Relaxed point defects in KRbCu2Te2 (P-3m1)

Each is one defect in a periodic cell, named by the atoms that it adds and removes. Nearby atoms may have rearranged, and its site needn't be the most stable one. Unless it was free, the lattice is the bulk crystal's, which may come from another functional.

One Te vacancy (Cu18K9Rb9Te17, charge +2), relaxed in r2SCAN:
53
Lattice="6.6788 -3.856 -10.41 0 7.712 -10.41 6.6788 3.856 10.41" pbc="T T T"
K 6.682 3.883 -20.721
Rb 6.68 3.824 -15.607
Te 6.69 -1.295 -12.915
Cu 6.68 1.211 -12.907
Te 4.487 2.47 -12.92
Te 8.872 2.47 -12.92
Cu 3.889 4.814 -12.934
Cu 9.481 4.814 -12.927
Te 2.155 6.501 -12.918
Te 11.209 6.512 -12.919
K 6.68 3.773 -10.393
K 4.481 -0.015 -10.316
K 8.882 -0.018 -10.313
Te 4.452 5.132 -8.007
Te 8.906 5.134 -7.999
Cu 6.678 6.419 -8.008
Cu 4.455 2.568 -7.92
Cu 8.902 2.569 -7.915
Cu 2.228 6.425 -7.913
Cu 11.129 6.426 -7.915
Cu 6.678 -1.289 -7.844
Te 6.68 1.276 -7.847
Rb 2.228 3.854 -5.279
Rb 6.676 3.941 -5.309
Rb 11.128 3.854 -5.275
Rb 4.525 7.671 -5.307
Rb 8.829 7.672 -5.311
Rb 4.42 0.017 -5.204
Rb 8.935 0.015 -5.199
Cu 2.194 1.311 -2.493
Cu 11.184 1.322 -2.492
Cu 6.684 1.938 -2.524
Te 4.361 2.607 -2.508
Te 9.007 2.607 -2.508
Cu 4.473 5.166 -2.5
Cu 8.884 5.166 -2.5
Te 6.678 6.436 -2.519
Cu 6.678 8.977 -2.499
K 4.377 0.04 0.022
K 8.977 0.037 0.019
K 6.676 3.94 0.082
K 4.524 7.671 0.087
K 8.831 7.673 0.083
Te 6.68 1.276 2.4
Cu 4.454 2.565 2.493
Cu 8.904 2.565 2.486
Te 4.448 5.131 2.534
Te 8.911 5.131 2.523
Cu 6.679 6.424 2.54
Te 6.68 8.998 2.54
Te 2.226 1.28 2.568
Te 11.132 1.28 2.564
Rb 6.679 3.85 5.128

One Te vacancy (Cu18K9Rb9Te17, charge -2), loosely relaxed in r2SCAN:
53
Lattice="6.6788 -3.856 -10.41 0 7.712 -10.41 6.6788 3.856 10.41" pbc="T T T"
Rb 6.7 3.88 -15.572
Cu 4.661 5.266 -13.222
Cu 8.919 5.133 -12.967
Te 6.676 -1.266 -12.926
Cu 6.637 1.308 -12.872
Te 4.444 2.622 -12.884
Te 8.874 2.592 -12.872
Te 2.244 6.421 -12.898
Te 11.104 6.44 -12.935
K 6.634 4.052 -10.561
K 4.517 7.648 -10.502
K 2.25 3.86 -10.438
K 11.12 3.853 -10.428
Cu 6.68 -1.282 -7.945
Te 6.683 1.291 -7.943
Cu 4.452 2.567 -7.912
Cu 8.903 2.579 -7.921
Te 4.451 5.131 -7.876
Te 8.899 5.146 -7.895
Cu 2.23 6.438 -7.901
Cu 6.671 6.437 -7.87
Cu 11.13 6.433 -7.941
Rb 6.679 3.822 -5.16
Rb 2.205 3.865 -5.183
Rb 11.12 3.888 -5.17
Rb 4.435 7.712 -5.174
Rb 8.727 -0.061 -5.055
Rb 4.571 -0.006 -5.107
Rb 8.994 7.758 -5.149
Cu 2.222 1.288 -2.523
Cu 11.116 1.318 -2.539
Te 4.453 2.564 -2.539
Te 8.875 2.559 -2.539
Cu 4.437 5.126 -2.533
Cu 8.924 5.126 -2.506
Te 6.668 6.43 -2.494
Cu 6.682 9.009 -2.46
Cu 6.677 0.933 -2.245
K 8.861 -0.021 -0.06
K 6.675 3.721 -0.066
K 2.247 3.849 -0.025
K 11.095 3.861 -0.04
Te 2.237 1.291 2.478
Te 11.132 1.289 2.461
Cu 4.458 2.576 2.537
Cu 8.906 2.57 2.534
Te 4.448 5.139 2.538
Te 8.906 5.133 2.529
Cu 6.678 6.424 2.468
Te 6.683 8.999 2.492
Te 6.682 1.287 2.579
Rb 6.688 3.869 5.238
K 6.682 3.868 10.381

One Te vacancy (Cu18K9Rb9Te17, charge +1, atomic moments summing to 0.3 μB), relaxed in r2SCAN:
53
Lattice="6.6788 -3.856 -10.41 0 7.712 -10.41 6.6788 3.856 10.41" pbc="T T T"
K 6.676 3.869 -20.76
Rb 6.682 3.888 -15.56
Te 6.687 -1.289 -12.922
Cu 6.713 1.25 -12.92
Te 4.481 2.486 -12.918
Te 8.916 2.516 -12.918
Cu 4.105 4.914 -12.923
Cu 9.172 4.981 -12.924
Te 11.175 6.437 -12.92
Te 2.194 6.457 -12.921
K 6.683 3.873 -10.458
K 4.475 -0.01 -10.344
K 8.886 -0.003 -10.347
Te 4.451 5.135 -7.96
Te 8.904 5.136 -7.959
Cu 6.677 -1.286 -7.877
Te 6.678 1.283 -7.87
Cu 4.455 2.57 -7.917
Cu 8.9 2.571 -7.911
Cu 2.226 6.428 -7.913
Cu 6.677 6.424 -7.94
Cu 11.127 6.428 -7.916
Rb 2.219 3.859 -5.254
Rb 6.677 3.915 -5.279
Rb 11.139 3.854 -5.257
Rb 4.479 7.696 -5.257
Rb 8.868 7.69 -5.268
Rb 4.477 -0.018 -5.173
Rb 8.881 -0.023 -5.159
Cu 2.192 1.277 -2.504
Cu 11.188 1.26 -2.521
Cu 6.694 1.813 -2.51
Te 4.378 2.578 -2.509
Te 9.007 2.586 -2.509
Cu 4.483 5.135 -2.506
Cu 8.892 5.147 -2.5
Te 6.685 6.426 -2.514
Cu 6.695 8.978 -2.507
K 4.457 -0.008 -0.023
K 8.896 -0.016 -0.041
K 4.475 7.695 0.037
K 6.678 3.921 0.066
K 8.868 7.687 0.051
Te 6.678 1.277 2.444
Te 2.226 1.28 2.54
Te 11.13 1.278 2.539
Cu 4.45 2.566 2.493
Cu 8.905 2.564 2.487
Te 4.443 5.133 2.534
Te 8.912 5.131 2.531
Cu 6.676 6.427 2.533
Te 6.677 9 2.536
Rb 6.675 3.852 5.158

One Te vacancy (Cu18K9Rb9Te17, charge -1, atomic moments summing to 0.5 μB), loosely relaxed in r2SCAN:
53
Lattice="6.6788 -3.856 -10.41 0 7.712 -10.41 6.6788 3.856 10.41" pbc="T T T"
Rb 6.681 3.929 -15.521
Cu 4.528 5.171 -13.015
Te 6.672 -1.281 -12.922
Cu 6.667 1.289 -12.901
Te 4.448 2.577 -12.913
Te 8.907 2.557 -12.914
Cu 8.96 5.093 -12.921
Te 2.244 6.42 -12.909
Te 11.126 6.425 -12.925
K 6.663 3.958 -10.531
K 4.55 7.662 -10.541
K 2.251 3.863 -10.423
K 11.123 3.856 -10.418
Cu 6.676 -1.286 -7.916
Te 6.673 1.284 -7.922
Cu 4.451 2.57 -7.908
Cu 8.895 2.573 -7.914
Te 4.453 5.137 -7.896
Te 8.896 5.14 -7.911
Cu 2.226 6.43 -7.901
Cu 6.674 6.427 -7.902
Cu 11.124 6.43 -7.93
Rb 6.679 3.825 -5.178
Rb 2.212 3.853 -5.197
Rb 11.122 3.871 -5.189
Rb 4.445 7.711 -5.188
Rb 8.95 7.733 -5.179
Rb 4.557 -0.045 -5.083
Rb 8.795 -0.045 -5.076
Cu 2.21 1.276 -2.509
Cu 6.676 1.275 -2.476
Cu 11.125 1.287 -2.507
Te 4.432 2.577 -2.516
Te 8.913 2.59 -2.514
Cu 4.47 5.131 -2.515
Cu 8.911 5.144 -2.49
Te 6.682 6.438 -2.505
Cu 6.693 9.009 -2.487
K 8.803 -0.039 -0.125
K 0.001 0.004 -0.006
K 6.678 3.821 -0.024
K 2.225 3.851 -0.004
K 11.122 3.861 -0.013
Te 2.23 1.281 2.505
Te 6.679 1.28 2.531
Te 11.126 1.28 2.48
Cu 4.45 2.568 2.522
Cu 8.905 2.566 2.497
Te 4.442 5.134 2.529
Te 8.907 5.132 2.524
Cu 6.675 6.425 2.492
Te 6.676 8.999 2.509
Rb 6.682 3.861 5.222

One interstitial Te atom (Cu18K9Rb9Te19, charge -2), relaxed in r2SCAN:
55
Lattice="6.6788 -3.856 -10.41 0 7.712 -10.41 6.6788 3.856 10.41" pbc="T T T"
Rb 6.701 3.864 -15.65
Te 6.659 -1.324 -12.964
Te 8.925 2.621 -12.967
Cu 9.306 5.348 -13.016
Te 2.175 6.428 -12.963
Te 6.727 6.435 -12.977
Cu 6.713 1.265 -12.946
Te 4.451 2.573 -12.949
Cu 4.456 5.176 -12.947
Te 11.127 6.416 -11.335
K 6.795 3.921 -10.525
Cu 11.13 6.429 -8.648
Te 6.655 1.292 -8.118
Cu 4.455 2.563 -8.099
Te 4.457 5.102 -8.125
Cu 6.676 -1.292 -7.955
Cu 8.908 2.573 -7.954
Cu 2.224 6.425 -7.954
Cu 6.691 6.421 -7.955
Te 8.914 5.136 -7.866
Rb 8.474 0.242 -5.362
Rb 4.451 7.204 -5.365
Rb 4.454 -0.017 -5.28
Rb 2.217 3.859 -5.283
Rb 6.689 3.859 -5.28
Rb 11.136 3.82 -5.231
Rb 8.886 7.724 -5.235
Cu 11.14 0.814 -2.589
Cu 6.657 1.295 -2.56
Te 8.918 2.53 -2.563
Te 4.444 2.583 -2.596
Te 6.654 6.477 -2.555
Cu 6.291 9.204 -2.595
Cu 2.234 1.289 -2.539
Cu 4.45 5.141 -2.544
Cu 8.873 5.12 -2.537
K 11.131 3.721 -0.12
K 8.801 7.769 -0.112
K 4.459 0.054 -0.025
K 2.273 3.831 -0.024
K 6.635 3.825 -0.027
K 0.345 0.193 0.071
K 8.559 0.197 0.065
K 4.454 7.303 0.077
Te 8.934 5.147 2.287
Te 2.273 1.309 2.547
Te 6.643 1.303 2.546
Te 11.135 1.269 2.536
Cu 8.915 2.56 2.456
Te 4.454 5.077 2.549
Cu 6.678 6.43 2.457
Te 6.684 8.991 2.537
Cu 4.456 2.573 3.391
Rb 7.117 4.105 5.056
Te 4.456 2.571 6.116

One interstitial Te atom (Cu18K9Rb9Te19, charge -1, atomic moments summing to 0.6 μB), relaxed in r2SCAN:
55
Lattice="6.6788 -3.856 -10.41 0 7.712 -10.41 6.6788 3.856 10.41" pbc="T T T"
Rb 6.689 3.86 -15.645
Te 6.655 -1.325 -12.964
Te 4.454 2.572 -12.953
Te 8.923 2.616 -12.964
Cu 9.245 5.319 -12.994
Te 2.177 6.428 -12.965
Te 6.723 6.433 -12.97
Cu 6.706 1.266 -12.947
Cu 4.454 5.168 -12.947
Te 11.126 6.418 -11.399
K 6.767 3.907 -10.528
Cu 11.133 6.426 -8.385
Te 6.658 1.293 -8.114
Cu 4.455 2.564 -8.097
Te 4.456 5.104 -8.106
Cu 8.903 2.571 -7.953
Cu 2.227 6.421 -7.952
Cu 6.682 6.418 -7.955
Cu 6.676 -1.285 -7.949
Te 8.908 5.134 -7.912
Rb 8.495 0.228 -5.367
Rb 4.45 7.236 -5.364
Rb 4.453 -0.02 -5.277
Rb 2.217 3.858 -5.278
Rb 6.692 3.86 -5.277
Rb 11.134 3.84 -5.229
Rb 8.899 7.716 -5.234
Cu 11.137 0.879 -2.579
Cu 6.664 1.291 -2.553
Te 8.922 2.531 -2.558
Te 4.449 2.578 -2.582
Te 6.656 6.471 -2.554
Cu 6.345 9.176 -2.581
Cu 2.235 1.289 -2.541
Cu 4.451 5.136 -2.544
Cu 8.881 5.123 -2.537
K 11.129 3.754 -0.122
K 8.826 7.756 -0.114
K 4.456 0.041 -0.033
K 2.268 3.833 -0.03
K 6.641 3.83 -0.032
K 0.35 0.198 0.073
K 8.557 0.199 0.073
K 4.455 7.302 0.08
Te 8.931 5.15 2.304
Te 11.135 1.279 2.494
Cu 8.914 2.573 2.454
Cu 6.683 6.428 2.456
Te 6.685 8.991 2.503
Te 2.258 1.296 2.57
Te 6.663 1.291 2.571
Te 4.456 5.101 2.581
Cu 4.463 2.564 2.965
Rb 7.093 4.092 5.051
Te 4.452 2.567 6.263

One interstitial K atom (Cu18K10Rb9Te18, charge +1), relaxed in r2SCAN:
55
Lattice="6.6788 -3.856 -10.41 0 7.712 -10.41 6.6788 3.856 10.41" pbc="T T T"
Rb 6.672 3.849 -15.609
Te 6.677 -1.276 -12.879
Cu 6.674 1.289 -12.9
Te 4.455 2.572 -12.921
Te 8.899 2.575 -12.88
Cu 4.457 5.131 -12.905
Cu 8.916 5.143 -12.896
Te 2.233 6.421 -12.888
Te 6.68 6.42 -12.889
Te 11.135 6.429 -12.704
K 8.878 0.014 -10.436
K 6.685 3.857 -10.426
K 0.026 7.721 -10.364
K 4.456 7.668 -10.438
K 8.883 7.722 -10.368
Te 6.658 1.288 -7.99
Te 4.454 5.112 -7.988
Cu 6.675 -1.286 -7.944
Cu 4.451 2.568 -7.948
Cu 8.897 2.569 -7.94
Te 8.904 5.133 -7.877
Cu 2.227 6.415 -7.933
Cu 6.678 6.416 -7.935
Cu 11.132 6.421 -7.887
Rb 4.453 -0.018 -5.218
Rb 8.455 0.261 -5.166
Rb 2.218 3.855 -5.215
Rb 6.691 3.859 -5.213
Rb 11.134 3.861 -5.194
Rb 4.457 7.181 -5.157
Rb 8.916 7.704 -5.197
Cu 2.237 1.289 -2.459
Cu 6.677 1.287 -2.461
Cu 11.135 1.277 -2.481
Te 4.459 2.573 -2.497
Te 8.914 2.58 -2.475
Cu 4.453 5.132 -2.457
Cu 8.914 5.144 -2.493
Te 6.688 6.431 -2.476
Cu 6.676 9 -2.483
K 11.131 3.848 -0.017
K 6.713 3.871 -0.026
K 4.454 7.682 0.047
K 8.902 7.712 -0.016
Cu 4.453 2.565 2.101
Te 8.924 5.143 2.428
Te 2.242 1.283 2.526
Te 6.665 1.284 2.529
Te 11.132 1.278 2.525
Cu 8.909 2.569 2.47
Te 4.452 5.117 2.529
Cu 6.685 6.425 2.473
Te 6.681 8.988 2.54
K 4.445 2.557 4.901
Rb 7.12 4.114 5.25

One interstitial Cu atom (Cu19K9Rb9Te18, charge +1), relaxed in r2SCAN:
55
Lattice="6.6788 -3.856 -10.41 0 7.712 -10.41 6.6788 3.856 10.41" pbc="T T T"
Cu 6.677 3.849 -18.282
Rb 6.682 3.86 -15.289
Te 6.679 -1.264 -12.977
Te 2.239 6.427 -12.976
Te 11.119 6.427 -12.971
Cu 6.679 1.288 -12.875
Te 4.441 2.571 -12.859
Te 8.916 2.57 -12.861
Cu 4.454 5.142 -12.872
Cu 8.904 5.141 -12.872
Te 6.679 6.444 -12.855
K 6.677 3.857 -10.389
Cu 6.68 -1.32 -7.893
Te 6.679 1.26 -7.903
Cu 4.479 2.587 -7.89
Cu 8.874 2.589 -7.884
Te 4.43 5.149 -7.904
Te 8.926 5.149 -7.903
Cu 2.191 6.446 -7.891
Cu 6.678 6.391 -7.891
Cu 11.162 6.443 -7.901
Rb 4.48 0.017 -5.189
Rb 8.878 0.02 -5.188
Rb 2.252 3.869 -5.19
Rb 6.677 3.858 -5.204
Rb 11.103 3.869 -5.189
Rb 4.454 7.689 -5.19
Rb 8.905 7.687 -5.19
Cu 2.236 1.295 -2.536
Cu 6.68 1.294 -2.473
Cu 11.124 1.295 -2.537
Te 4.458 2.581 -2.497
Te 8.9 2.581 -2.494
Cu 4.462 5.142 -2.472
Cu 8.899 5.141 -2.47
Te 6.68 6.432 -2.501
Cu 6.68 8.992 -2.535
K 4.449 0.001 -0.016
K 8.909 -0.001 -0.017
K 2.221 3.858 -0.019
K 6.679 3.858 -0.014
K 11.135 3.855 -0.018
K 4.452 7.715 -0.016
K 8.903 7.714 -0.015
Te 6.679 1.242 2.506
Te 2.279 1.319 2.515
Te 11.086 1.312 2.513
Cu 4.561 2.631 2.497
Cu 8.799 2.626 2.497
Te 4.418 5.155 2.507
Te 8.935 5.152 2.509
Cu 6.676 6.294 2.505
Te 6.676 8.919 2.514
Rb 6.679 3.857 5.195
K 6.682 3.86 10.063

Te in place of one Rb atom (Cu18K9Rb8Te19, charge -1), loosely relaxed in r2SCAN:
54
Lattice="6.6788 -3.856 -10.41 0 7.712 -10.41 6.6788 3.856 10.41" pbc="T T T"
Te 5.952 2.606 -15.615
Cu 6.651 1.384 -13.303
Te 6.662 -1.232 -12.957
Cu 8.903 5.134 -12.88
Cu 4.462 5.216 -12.867
Te 11.127 6.441 -12.944
Te 2.22 6.478 -12.924
Te 8.933 2.585 -12.79
Te 4.428 2.66 -12.801
Te 6.694 6.44 -12.824
K 6.667 -3.808 -10.447
K 4.494 0.026 -10.432
K 8.868 0.01 -10.447
K 2.253 3.896 -10.415
K 6.726 3.861 -10.385
K 11.135 3.909 -10.393
K 8.931 7.682 -10.379
Cu 2.298 6.464 -7.969
Cu 6.675 -1.294 -7.941
Te 6.694 1.282 -7.884
Cu 4.471 2.582 -7.892
Cu 8.908 2.574 -7.929
Te 8.961 5.147 -7.876
Te 4.507 5.151 -7.912
Cu 6.735 6.441 -7.879
Cu 11.232 6.464 -7.506
Rb 8.811 -0.161 -5.207
Rb 4.526 -0.127 -5.22
Rb 10.937 3.518 -5.203
Rb 6.675 3.872 -5.196
Rb 2.18 3.982 -5.221
Rb 4.308 7.711 -5.202
Rb 9.03 7.741 -5.201
Te 4.46 2.585 -2.552
Cu 2.217 1.337 -2.534
Cu 6.673 1.278 -2.466
Cu 11.133 1.287 -2.49
Te 8.889 2.57 -2.455
Cu 8.913 5.144 -2.508
Cu 4.46 5.154 -2.47
Te 6.691 6.454 -2.511
Cu 6.683 9.02 -2.524
K 4.471 0.03 -0.004
K 6.677 3.855 -0.002
Te 2.23 1.296 2.41
Te 11.126 1.317 2.363
Te 6.769 9.024 2.378
Cu 4.449 2.562 2.459
Cu 8.909 2.583 2.461
Te 4.46 5.123 2.451
Te 8.919 5.161 2.504
Cu 6.677 6.442 2.493
Te 6.684 1.292 2.552
Rb 6.695 3.859 5.192

Te in place of one Rb atom (Cu18K9Rb8Te19, charge -3), loosely relaxed in r2SCAN:
54
Lattice="6.6788 -3.856 -10.41 0 7.712 -10.41 6.6788 3.856 10.41" pbc="T T T"
Te 6.215 4.338 -15.551
Cu 4.737 5.021 -13.377
Te 2.313 6.376 -13.052
Te 6.688 -1.286 -12.993
Te 11.135 6.412 -12.987
Cu 6.671 1.301 -12.866
Cu 8.867 5.14 -12.838
Te 4.422 2.528 -12.661
Te 8.918 2.562 -12.745
Te 6.711 6.501 -12.539
K 2.271 3.898 -10.474
K 8.833 -0.018 -10.379
K 4.493 0.064 -10.441
K 11.095 3.93 -10.371
K 4.414 7.647 -10.446
K 8.887 7.625 -10.401
K 6.672 3.818 -10.321
Cu 2.282 6.395 -8.024
Te 6.659 1.175 -7.861
Cu 4.476 2.519 -7.868
Cu 8.807 2.567 -7.875
Te 4.462 5.09 -7.87
Te 8.896 5.116 -7.883
Cu 6.679 6.379 -7.875
Cu 6.573 -2.052 -7.365
Cu 12.096 7.098 -7.283
Rb 4.49 -0.115 -5.285
Rb 11.265 4.172 -5.264
Rb 9.139 7.719 -5.337
Rb 8.701 -0.284 -5.204
Rb 6.696 3.828 -5.225
Rb 2.12 4.057 -5.221
Rb 4.213 7.695 -5.22
Cu 2.227 1.234 -2.608
Te 4.442 2.569 -2.561
Te 8.912 2.571 -2.615
Te 6.676 6.442 -2.581
Cu 6.723 9.019 -2.604
Cu 6.687 1.295 -2.459
Cu 11.127 1.278 -2.55
Cu 4.451 5.143 -2.457
Cu 8.899 5.132 -2.485
K 6.677 3.848 -0.014
Te 10.953 1.372 1.959
Te 2.282 1.229 2.262
Te 6.761 8.973 2.253
Cu 8.801 2.622 2.418
Cu 4.446 2.573 2.462
Te 4.403 5.144 2.548
Te 8.867 5.174 2.533
Cu 6.631 6.426 2.467
Te 6.641 1.252 2.558
Rb 6.651 3.861 5.171
K 6.683 3.861 10.293

Te in place of one Rb atom (Cu18K9Rb8Te19, charge -2, atomic moments summing to 0.7 μB), loosely relaxed in r2SCAN:
54
Lattice="6.6788 -3.856 -10.41 0 7.712 -10.41 6.6788 3.856 10.41" pbc="T T T"
Te 6.068 4.606 -15.704
Cu 4.675 5.057 -13.419
Te 6.698 -1.294 -12.975
Te 2.298 6.375 -13.02
Cu 6.678 1.289 -12.869
Cu 8.893 5.13 -12.856
Te 11.153 6.402 -12.949
Te 4.447 2.541 -12.771
Te 8.908 2.561 -12.803
Te 6.711 6.464 -12.603
K 4.481 0.064 -10.47
K 2.283 3.867 -10.473
K 8.86 -0.038 -10.392
K 11.109 3.89 -10.363
K 4.425 7.638 -10.428
K 8.902 7.582 -10.385
K 6.679 3.797 -10.341
Cu 2.294 6.401 -7.992
Te 6.654 1.133 -7.85
Cu 4.467 2.509 -7.881
Cu 8.818 2.524 -7.863
Te 4.476 5.079 -7.889
Te 8.91 5.078 -7.88
Cu 6.702 6.361 -7.876
Cu 6.571 -1.573 -7.505
Cu 12.025 7.046 -7.304
Rb 11.231 4.056 -5.257
Rb 9.064 7.685 -5.325
Rb 8.771 -0.236 -5.173
Rb 4.398 0.039 -5.231
Rb 6.701 3.805 -5.203
Rb 2.161 3.995 -5.207
Rb 4.273 7.68 -5.219
Cu 2.235 1.239 -2.58
Te 8.919 2.551 -2.55
Te 6.688 6.416 -2.565
Cu 6.724 8.985 -2.576
Cu 6.681 1.283 -2.463
Cu 11.145 1.269 -2.536
Te 4.447 2.574 -2.53
Cu 4.449 5.146 -2.457
Cu 8.918 5.123 -2.508
K 6.668 3.836 -0.011
Te 11.002 1.369 2.019
Te 2.257 1.237 2.325
Te 6.775 8.964 2.336
Cu 8.809 2.595 2.444
Te 6.645 1.235 2.532
Cu 4.434 2.552 2.468
Te 4.406 5.119 2.548
Te 8.861 5.152 2.497
Cu 6.621 6.412 2.474
Rb 6.651 3.831 5.183
K 6.721 3.834 10.314

Te in place of one K atom (Cu18K8Rb9Te19, charge -1), loosely relaxed in r2SCAN:
54
Lattice="6.6788 -3.856 -10.41 0 7.712 -10.41 6.6788 3.856 10.41" pbc="T T T"
Rb 6.651 3.915 -15.564
Te 11.1 6.506 -13.163
Te 2.272 6.444 -13.065
Te 6.694 -1.272 -13.001
Cu 6.661 1.28 -12.94
Te 8.891 2.577 -12.944
Cu 4.464 5.168 -12.927
Cu 8.916 5.154 -12.932
Te 6.697 6.453 -12.863
Te 4.446 2.594 -12.845
K 4.512 -0.088 -10.398
K 8.839 -0.115 -10.403
K 10.985 3.605 -10.405
K 6.684 3.87 -10.404
K 2.144 4.006 -10.389
Te 12.615 6.426 -10.391
Cu 11.216 6.454 -8.172
Cu 6.672 -1.29 -7.878
Te 6.686 1.295 -7.912
Cu 4.462 2.588 -7.934
Cu 8.907 2.58 -7.886
Te 8.951 5.148 -7.891
Te 4.501 5.152 -7.898
Cu 6.728 6.438 -7.907
Cu 2.301 6.469 -7.801
Rb 4.481 0.054 -5.183
Rb 8.859 0.067 -5.21
Rb 2.309 3.842 -5.172
Rb 6.698 3.881 -5.193
Rb 11.11 3.909 -5.185
Rb 4.509 7.72 -5.205
Rb 8.905 7.712 -5.191
Cu 11.138 1.344 -2.572
Cu 2.228 1.277 -2.526
Cu 6.692 1.296 -2.46
Te 4.465 2.583 -2.477
Te 8.902 2.61 -2.481
Cu 4.456 5.144 -2.498
Cu 8.89 5.176 -2.467
Te 6.664 6.465 -2.509
Cu 6.666 9.064 -2.198
K 4.35 0.007 0.004
K 9.083 0.004 -0.002
K 6.691 3.869 0.011
Te 6.701 1.291 2.453
Cu 4.459 2.561 2.535
Cu 8.927 2.593 2.533
Te 4.465 5.136 2.548
Te 8.922 5.167 2.474
Cu 6.692 6.449 2.544
Te 2.234 1.306 2.611
Te 11.125 1.329 2.685
Te 6.787 9.017 2.783
Rb 6.742 3.85 5.184

Te in place of one K atom (Cu18K8Rb9Te19, charge -3), loosely relaxed in r2SCAN:
54
Lattice="6.6788 -3.856 -10.41 0 7.712 -10.41 6.6788 3.856 10.41" pbc="T T T"
Rb 6.61 3.835 -15.545
Te 6.632 -1.195 -13.332
Te 2.282 6.347 -13.315
Cu 6.653 1.306 -12.991
Cu 4.464 5.119 -12.966
Cu 8.933 5.156 -12.976
Te 11.147 6.44 -13.005
Te 8.904 2.57 -12.852
Te 4.416 2.561 -12.835
Te 6.679 6.436 -12.839
K 4.646 -0.275 -10.441
K 6.642 3.816 -10.414
K 11.191 3.984 -10.407
K 2.085 4.163 -10.423
K 9.049 7.686 -10.408
Cu 6.86 -1.709 -8.305
Cu 1.843 6.863 -8.283
Te 6.675 1.154 -7.971
Cu 8.856 2.503 -7.954
Cu 4.499 2.568 -8.022
Te 4.384 5.152 -7.967
Cu 6.623 6.391 -7.976
Te 8.847 5.08 -7.938
Cu 11.071 6.394 -7.85
Rb 4.5 -0.008 -5.272
Rb 2.263 3.895 -5.273
Rb 8.868 7.593 -5.25
Rb 6.603 3.799 -5.241
Rb 10.99 3.883 -5.246
Rb 8.861 0.228 -5.092
Rb 4.615 7.552 -5.115
Cu 11.169 1.304 -2.59
Cu 6.713 9.023 -2.59
Cu 6.615 1.301 -2.454
Te 4.354 2.516 -2.53
Cu 4.439 5.081 -2.46
Cu 8.889 5.133 -2.45
Te 8.877 2.574 -2.431
Te 6.667 6.413 -2.446
Cu 1.961 1.131 -2.116
K 4.285 0.036 0.037
K 2.208 3.705 0.018
K 6.648 3.841 0.014
Te 0.78 0.494 0.115
Te 6.699 1.257 2.431
Te 8.924 5.14 2.394
Cu 8.917 2.563 2.495
Te 4.462 5.15 2.45
Cu 6.693 6.442 2.511
Te 11.085 1.235 2.658
Cu 4.513 2.587 2.665
Te 6.612 8.981 2.683
Te 2.405 1.392 3.336
Rb 6.682 3.845 5.121

Te in place of one K atom (Cu18K8Rb9Te19, charge -2, atomic moments summing to 0.7 μB), relaxed in r2SCAN:
54
Lattice="6.6788 -3.856 -10.41 0 7.712 -10.41 6.6788 3.856 10.41" pbc="T T T"
Rb 6.614 3.83 -15.561
Te 6.622 -1.235 -13.231
Te 2.247 6.363 -13.219
Cu 6.661 1.283 -12.955
Te 11.133 6.43 -13.001
Te 4.43 2.562 -12.864
Te 8.899 2.565 -12.88
Cu 4.448 5.127 -12.949
Cu 8.917 5.146 -12.942
Te 6.671 6.43 -12.859
K 6.646 3.826 -10.417
K 11.172 3.959 -10.413
K 9.018 7.688 -10.411
Cu 6.816 -1.607 -8.265
Cu 1.907 6.761 -8.243
Te 6.67 1.16 -7.977
Cu 8.856 2.508 -7.954
Cu 4.49 2.566 -8.016
Te 4.374 5.151 -7.983
Cu 6.62 6.39 -7.959
Te 8.843 5.081 -7.925
Cu 11.063 6.39 -7.867
Rb 4.478 -0.013 -5.263
Rb 2.24 3.874 -5.263
Rb 6.6 3.802 -5.244
Rb 11.024 3.869 -5.237
Rb 8.874 7.62 -5.24
Rb 8.86 0.17 -5.121
Rb 4.573 7.578 -5.134
Cu 11.131 1.288 -2.569
Cu 6.688 9.006 -2.56
Cu 6.619 1.295 -2.464
Te 4.367 2.525 -2.521
Te 8.865 2.576 -2.464
Cu 4.439 5.09 -2.466
Cu 8.899 5.139 -2.458
Te 6.665 6.404 -2.475
Cu 2.035 1.175 -2.112
K 4.365 0.01 0.011
K 11.256 3.647 -0.035
K 2.22 3.788 -0.002
K 6.658 3.842 0.003
K 8.789 7.922 -0.02
Te 0.915 0.565 0.194
Te 8.921 5.135 2.408
Te 6.692 1.257 2.455
Cu 8.911 2.562 2.497
Te 4.458 5.161 2.471
Cu 6.695 6.433 2.5
Te 11.087 1.237 2.621
Cu 4.52 2.608 2.602
Te 6.608 8.972 2.651
Te 2.378 1.376 3.162
Rb 6.692 3.852 5.141

Rb in place of one Te atom (Cu18K9Rb10Te17, charge +1), relaxed in r2SCAN:
54
Lattice="6.6788 -3.856 -10.41 0 7.712 -10.41 6.6788 3.856 10.41" pbc="T T T"
K 6.673 3.848 -20.775
Rb 6.691 3.771 -15.586
Cu 4.095 4.829 -12.967
Cu 9.058 5.014 -12.95
Te 6.698 -1.327 -12.924
Cu 6.755 1.216 -12.918
Te 4.492 2.413 -12.897
Te 8.955 2.497 -12.918
Te 2.214 6.408 -12.927
Te 11.188 6.356 -12.926
Rb 6.471 6.85 -12.629
K 8.878 0.004 -10.352
K 6.714 3.7 -10.397
K 4.51 -0.03 -10.341
Cu 6.682 6.416 -8.059
Te 4.445 5.143 -7.985
Te 8.916 5.133 -7.952
Cu 4.449 2.577 -7.938
Cu 8.912 2.572 -7.901
Cu 2.212 6.43 -7.891
Cu 11.139 6.423 -7.895
Cu 6.666 -1.268 -7.821
Te 6.68 1.289 -7.842
Rb 4.339 0.044 -5.288
Rb 11.17 3.843 -5.26
Rb 2.215 3.863 -5.256
Rb 6.679 3.955 -5.307
Rb 8.871 7.674 -5.261
Rb 9.006 0.022 -5.215
Rb 4.469 7.69 -5.23
Cu 6.727 2.146 -2.554
Cu 2.184 1.221 -2.522
Cu 11.232 1.167 -2.533
Te 4.355 2.568 -2.517
Te 9.089 2.578 -2.507
Cu 4.499 5.114 -2.527
Cu 8.893 5.123 -2.508
Te 6.698 6.397 -2.52
Cu 6.718 8.947 -2.509
K 4.452 7.699 -0.007
K 8.892 7.68 0.017
K 9.122 0.029 0.067
K 6.68 3.935 0.074
K 4.199 0.102 0.152
Te 6.678 1.268 2.4
Cu 4.449 2.567 2.493
Cu 8.903 2.564 2.46
Te 4.456 5.135 2.493
Te 8.903 5.138 2.477
Cu 6.676 6.427 2.479
Te 6.678 8.988 2.489
Te 2.199 1.295 2.573
Te 11.141 1.282 2.568
Rb 6.677 3.823 5.16
